Relaxed structures: Ir(001) on La2SiO5(−101) (X1 oxyorthosilicate structure)

The metal film is strained to fit the substrate, and the learned potential PET-MAD placed it. DFT then relaxed the substrate's upper half and the film's two nearest planes, with the rest of the film rigid.

The substrate's slab alone (32 La, 80 O and 16 Si atoms), relaxed in r2SCAN+rVV10:
128
Lattice="0 7.4629 0 -19.4094 0 0 0 0 30.4372" pbc="T T F"
O -10.854 0.617 5.5
O -1.15 0.617 5.5
O -14.303 3.894 5.761
O -4.599 3.894 5.761
O -16.841 2.738 5.928
O -7.136 2.738 5.928
O -12.169 5.598 6.047
O -2.465 5.598 6.047
O -16.858 6.543 6.165
O -7.154 6.543 6.165
La -18.278 0.905 6.425
La -8.573 0.905 6.425
La -12.216 2.685 6.361
La -2.511 2.685 6.361
Si -11.403 6.926 6.542
Si -1.699 6.926 6.542
Si -15.403 3.066 6.633
Si -5.698 3.066 6.633
La -14.547 6.151 6.825
La -4.842 6.151 6.825
La -18.116 4.7 6.858
La -8.412 4.7 6.858
O -9.968 2.878 7.126
O -0.263 2.878 7.126
O -14.626 1.775 7.206
O -4.922 1.775 7.206
O -10.046 6.518 7.402
O -0.341 6.518 7.402
O -12.476 0.322 7.454
O -2.771 0.322 7.454
O -15.847 4.211 7.765
O -6.142 4.211 7.765
O -12.368 3.203 8.635
O -2.663 3.203 8.635
O -18.174 0.986 8.927
O -8.469 0.986 8.927
O -15.762 7.144 8.937
O -6.057 7.144 8.937
O -13.64 5.603 9.116
O -3.936 5.603 9.116
O -18.331 4.664 9.195
O -8.627 4.664 9.195
La -13.679 1.091 9.443
La -3.975 1.091 9.443
La -10.063 2.798 9.576
La -0.358 2.798 9.576
Si -12.899 4.317 9.734
Si -3.194 4.317 9.734
Si -16.83 0.577 9.789
Si -7.126 0.577 9.789
La -9.979 6.537 9.946
La -0.274 6.537 9.946
La -16.055 4.889 10.086
La -6.351 4.889 10.086
O -11.371 0.945 10.34
O -1.666 0.945 10.34
O -16.083 1.868 10.385
O -6.379 1.868 10.385
O -13.946 3.455 10.637
O -4.241 3.455 10.637
O -11.535 4.703 10.556
O -1.83 4.703 10.556
O -17.392 6.955 10.896
O -7.688 6.955 10.896
O -13.794 0.476 11.825
O -4.089 0.476 11.825
O -17.276 3.997 12.092
O -7.572 3.997 12.092
O -9.983 2.757 12.171
O -0.278 2.757 12.171
O -15.14 5.586 12.337
O -5.435 5.586 12.337
O -10.145 6.51 12.378
O -0.44 6.51 12.378
La -15.164 2.565 12.633
La -5.459 2.565 12.633
La -11.531 0.919 12.777
La -1.827 0.919 12.777
Si -14.383 6.872 12.933
Si -4.678 6.872 12.933
Si -18.325 3.138 12.997
Si -8.62 3.138 12.997
La -11.453 4.66 13.149
La -1.749 4.66 13.149
La -17.542 6.366 13.277
La -7.837 6.366 13.277
O -12.889 2.792 13.524
O -3.185 2.792 13.524
O -17.587 1.849 13.611
O -7.882 1.849 13.611
O -15.453 0.316 13.773
O -5.749 0.316 13.773
O -13.049 6.458 13.808
O -3.345 6.458 13.808
O -18.853 4.252 14.097
O -9.149 4.252 14.097
O -15.372 3.244 14.95
O -5.667 3.244 14.95
O -11.472 0.939 15.321
O -1.767 0.939 15.321
O -18.752 7.122 15.27
O -9.047 7.122 15.27
O -16.592 5.681 15.511
O -6.887 5.681 15.511
O -11.543 4.576 15.602
O -1.838 4.576 15.602
La -16.675 1.304 15.895
La -6.971 1.304 15.895
La -13.104 2.756 15.861
La -3.399 2.756 15.861
Si -15.816 4.388 16.082
Si -6.112 4.388 16.082
Si -10.116 0.525 16.181
Si -0.411 0.525 16.181
La -12.947 6.553 16.301
La -3.242 6.553 16.301
La -19.009 4.769 16.372
La -9.305 4.769 16.372
O -14.366 0.915 16.554
O -4.661 0.915 16.554
O -19.047 1.847 16.677
O -9.342 1.847 16.677
O -14.38 4.715 16.789
O -4.676 4.715 16.789
O -16.913 3.557 16.953
O -7.208 3.557 16.953
O -10.67 6.842 17.226
O -0.965 6.842 17.226

The strained film alone (80 Ir atoms), relaxed in r2SCAN+rVV10:
80
Lattice="0 7.4629 0 -19.4094 0 0 0 0 30.4372" pbc="T T F"
Ir -18.385 1.273 19.565
Ir -14.503 1.273 19.565
Ir -10.621 1.273 19.565
Ir -6.74 1.273 19.565
Ir -2.858 1.273 19.565
Ir -16.444 3.139 19.565
Ir -12.562 3.139 19.565
Ir -8.68 3.139 19.565
Ir -4.799 3.139 19.565
Ir -0.917 3.139 19.565
Ir -18.385 5.004 19.565
Ir -14.503 5.004 19.565
Ir -10.621 5.004 19.565
Ir -6.74 5.004 19.565
Ir -2.858 5.004 19.565
Ir -16.444 6.87 19.565
Ir -12.562 6.87 19.565
Ir -8.68 6.87 19.565
Ir -4.799 6.87 19.565
Ir -0.917 6.87 19.565
Ir -16.444 1.273 21.408
Ir -12.562 1.273 21.408
Ir -8.68 1.273 21.408
Ir -4.798 1.273 21.408
Ir -0.916 1.273 21.408
Ir -18.385 3.139 21.408
Ir -14.503 3.139 21.408
Ir -10.621 3.139 21.408
Ir -6.739 3.139 21.408
Ir -2.857 3.139 21.408
Ir -16.444 5.004 21.408
Ir -12.562 5.004 21.408
Ir -8.68 5.004 21.408
Ir -4.798 5.004 21.408
Ir -0.916 5.004 21.408
Ir -18.385 6.87 21.408
Ir -14.503 6.87 21.408
Ir -10.621 6.87 21.408
Ir -6.739 6.87 21.408
Ir -2.857 6.87 21.408
Ir -18.384 1.273 23.355
Ir -14.502 1.273 23.355
Ir -10.621 1.273 23.355
Ir -6.739 1.273 23.355
Ir -2.857 1.273 23.355
Ir -16.443 3.139 23.355
Ir -12.562 3.139 23.355
Ir -8.68 3.139 23.355
Ir -4.798 3.139 23.355
Ir -0.916 3.139 23.355
Ir -18.384 5.005 23.355
Ir -14.502 5.005 23.355
Ir -10.621 5.005 23.355
Ir -6.739 5.005 23.355
Ir -2.857 5.005 23.355
Ir -16.443 6.871 23.355
Ir -12.562 6.871 23.355
Ir -8.68 6.871 23.355
Ir -4.798 6.871 23.355
Ir -0.916 6.871 23.355
Ir -16.444 1.273 25.272
Ir -12.562 1.273 25.272
Ir -8.68 1.273 25.272
Ir -4.798 1.273 25.272
Ir -0.916 1.273 25.272
Ir -18.384 3.139 25.272
Ir -14.502 3.139 25.272
Ir -10.621 3.139 25.272
Ir -6.739 3.139 25.272
Ir -2.857 3.139 25.272
Ir -16.444 5.005 25.272
Ir -12.562 5.005 25.272
Ir -8.68 5.005 25.272
Ir -4.798 5.005 25.272
Ir -0.916 5.005 25.272
Ir -18.384 6.871 25.272
Ir -14.502 6.871 25.272
Ir -10.621 6.871 25.272
Ir -6.739 6.871 25.272
Ir -2.857 6.871 25.272
